Relaxed surfaces of HfNb3C4 (R-3m)

Miller indices refer to the conventional cell with roughly a = 3.2 Å, c = 31.3 Å. A slab's termination, or an adsorbate's site, needn't be the most stable one. Unless it was free, the lattice is the bulk crystal's, which may come from another functional.

A (01-18) slab (16 C, 4 Hf and 12 Nb atoms), relaxed in r2SCAN:
32
Lattice="3.1944 0 0 0 12.7822 0 0 0 21.8393" pbc="T T F"
C 0 3.142 7.48
C 0 6.467 7.513
C 0 9.602 7.542
C 0 12.77 7.516
Hf 1.597 4.811 7.561
Nb 1.597 1.56 7.659
Nb 1.597 8.035 7.703
Nb 1.597 11.189 7.707
C 1.597 1.571 9.727
C 1.597 4.836 9.739
C 1.597 8.015 9.743
Hf 0 3.225 9.818
C 1.597 11.176 9.756
Nb 0 12.743 9.831
Nb 0 6.405 9.864
Nb 0 9.613 9.867
Hf 1.597 1.583 12.022
Nb 1.597 4.848 12.008
Nb 1.597 7.978 11.972
Nb 1.597 11.186 11.975
C 0 3.238 12.113
C 0 6.415 12.083
C 0 9.576 12.097
C 0 12.755 12.1
Nb 0 6.402 14.132
Nb 0 9.556 14.136
Nb 0 3.248 14.18
C 1.597 4.821 14.323
C 1.597 7.989 14.297
C 1.597 11.124 14.326
Hf 0 12.78 14.278
C 1.597 1.667 14.359

A (01-18) slab with H added as an adsorbate (32 C, 1 H, 8 Hf and 24 Nb atoms), relaxed in r2SCAN with the first 32 atoms held:
65
Lattice="6.3888 0 0 0 12.7822 0 0 0 21.8393" pbc="T T F"
C 0 3.142 6.23
C 3.194 3.142 6.23
Hf 1.597 4.811 6.311
Hf 4.792 4.811 6.311
C 0 6.467 6.263
C 3.194 6.467 6.263
C 0 9.602 6.292
C 3.194 9.602 6.292
C 0 12.77 6.266
C 3.194 12.77 6.266
Nb 1.597 1.56 6.409
Nb 4.792 1.56 6.409
Nb 1.597 8.035 6.453
Nb 4.792 8.035 6.453
Nb 1.597 11.189 6.457
Nb 4.792 11.189 6.457
C 1.597 1.571 8.477
C 4.792 1.571 8.477
C 1.597 4.836 8.489
C 4.792 4.836 8.489
C 1.597 8.015 8.493
C 4.792 8.015 8.493
C 1.597 11.176 8.506
C 4.792 11.176 8.506
Hf 0 3.225 8.568
Hf 3.194 3.225 8.568
Nb 0 6.405 8.614
Nb 3.194 6.405 8.614
Nb 0 9.613 8.617
Nb 3.194 9.613 8.617
Nb 0 12.743 8.581
Nb 3.194 12.743 8.581
Nb 1.597 7.992 10.711
Nb 4.792 7.983 10.713
Nb 1.597 11.189 10.718
Nb 4.792 11.188 10.714
Hf 1.597 1.586 10.787
Hf 4.792 1.582 10.77
Nb 4.792 4.841 10.757
Nb 1.597 4.853 10.754
C 3.197 6.42 10.829
C 6.387 6.42 10.829
C 0 9.577 10.838
C 3.194 9.577 10.838
C 0.001 3.241 10.858
C 3.193 3.241 10.858
C 0.002 12.758 10.854
C 3.192 12.758 10.854
Nb 3.236 3.308 12.914
Nb 6.347 3.308 12.914
Nb 0.003 6.419 12.878
Nb 3.191 6.419 12.878
Nb 0.002 9.542 12.876
Nb 3.193 9.542 12.876
C 1.597 7.993 13.047
Hf 3.219 12.737 13.01
Hf 6.364 12.737 13.01
C 4.792 1.685 13.109
C 1.597 4.841 13.078
C 4.792 4.832 13.093
C 4.792 7.997 13.057
C 1.597 11.125 13.081
C 4.792 11.127 13.08
C 1.597 1.663 13.177
H 1.597 1.417 14.273

A (01-18) slab (32 C, 8 Hf and 24 Nb atoms), relaxed in HSE06+D4 with the first 32 atoms held:
64
Lattice="6.3888 0 0 0 12.7822 0 0 0 21.8393" pbc="T T F"
C 0 3.142 6.23
C 3.194 3.142 6.23
Hf 1.597 4.811 6.311
Hf 4.792 4.811 6.311
C 0 6.467 6.263
C 3.194 6.467 6.263
C 0 9.602 6.292
C 3.194 9.602 6.292
C 0 12.77 6.266
C 3.194 12.77 6.266
Nb 1.597 1.56 6.409
Nb 4.792 1.56 6.409
Nb 1.597 8.035 6.453
Nb 4.792 8.035 6.453
Nb 1.597 11.189 6.457
Nb 4.792 11.189 6.457
C 1.597 1.571 8.477
C 4.792 1.571 8.477
C 1.597 4.836 8.489
C 4.792 4.836 8.489
C 1.597 8.015 8.493
C 4.792 8.015 8.493
C 1.597 11.176 8.506
C 4.792 11.176 8.506
Hf 0 3.225 8.568
Hf 3.194 3.225 8.568
Nb 0 6.405 8.614
Nb 3.194 6.405 8.614
Nb 0 9.613 8.617
Nb 3.194 9.613 8.617
Nb 0 12.743 8.581
Nb 3.194 12.743 8.581
Hf 1.597 1.576 10.748
Hf 4.792 1.576 10.748
Nb 1.597 4.869 10.731
Nb 4.792 4.869 10.731
Nb 1.597 7.955 10.694
Nb 4.792 7.955 10.694
Nb 1.597 11.168 10.69
Nb 4.792 11.168 10.69
C 0 3.243 10.837
C 3.194 3.243 10.837
C 0 6.412 10.794
C 3.194 6.412 10.794
C 0 9.564 10.806
C 3.194 9.564 10.806
C 0 12.741 10.81
C 3.194 12.741 10.81
Nb 0 6.404 12.826
Nb 3.194 6.404 12.826
Nb 0 9.545 12.825
Nb 3.194 9.545 12.825
Nb 0 3.249 12.877
Nb 3.194 3.249 12.877
C 1.597 4.822 13.011
C 4.792 4.822 13.011
C 1.597 7.984 12.991
C 4.792 7.984 12.991
C 1.597 11.105 13.025
C 4.792 11.105 13.025
Hf 0 12.762 12.979
Hf 3.194 12.762 12.979
C 1.597 1.68 13.057
C 4.792 1.68 13.057

A (01-18) slab with H added as an adsorbate (32 C, 1 H, 8 Hf and 24 Nb atoms), relaxed in HSE06+D4 with the first 32 atoms held:
65
Lattice="6.3888 0 0 0 12.7822 0 0 0 21.8393" pbc="T T F"
C 0 3.142 6.23
C 3.194 3.142 6.23
Hf 1.597 4.811 6.311
Hf 4.792 4.811 6.311
C 0 6.467 6.263
C 3.194 6.467 6.263
C 0 9.602 6.292
C 3.194 9.602 6.292
C 0 12.77 6.266
C 3.194 12.77 6.266
Nb 1.597 1.56 6.409
Nb 4.792 1.56 6.409
Nb 1.597 8.035 6.453
Nb 4.792 8.035 6.453
Nb 1.597 11.189 6.457
Nb 4.792 11.189 6.457
C 1.597 1.571 8.477
C 4.792 1.571 8.477
C 1.597 4.836 8.489
C 4.792 4.836 8.489
C 1.597 8.015 8.493
C 4.792 8.015 8.493
C 1.597 11.176 8.506
C 4.792 11.176 8.506
Hf 0 3.225 8.568
Hf 3.194 3.225 8.568
Nb 0 6.405 8.614
Nb 3.194 6.405 8.614
Nb 0 9.613 8.617
Nb 3.194 9.613 8.617
Nb 0 12.743 8.581
Nb 3.194 12.743 8.581
Hf 4.792 1.574 10.745
Nb 1.597 4.875 10.723
Nb 4.792 4.862 10.727
Nb 1.597 7.971 10.683
Nb 4.792 7.958 10.689
Nb 1.597 11.166 10.684
Nb 4.792 11.164 10.68
Hf 1.597 1.578 10.767
C 0 3.247 10.837
C 3.194 3.247 10.837
C 3.197 6.415 10.79
C 6.387 6.415 10.79
C 3.195 9.565 10.801
C 6.388 9.565 10.801
C 0.002 12.741 10.814
C 3.193 12.741 10.814
Nb 0.004 6.417 12.822
Nb 3.19 6.417 12.822
Nb 0.002 9.527 12.818
Nb 3.192 9.527 12.818
Nb 3.239 3.308 12.862
Nb 6.345 3.308 12.862
C 1.597 4.84 13.015
C 4.792 4.83 13.033
C 1.597 7.983 12.99
C 4.792 7.988 12.994
C 1.597 11.104 13.033
C 4.792 11.103 13.032
Hf 3.218 12.71 12.961
Hf 6.365 12.71 12.961
C 1.597 1.668 13.118
C 4.792 1.699 13.063
H 1.597 1.46 14.218
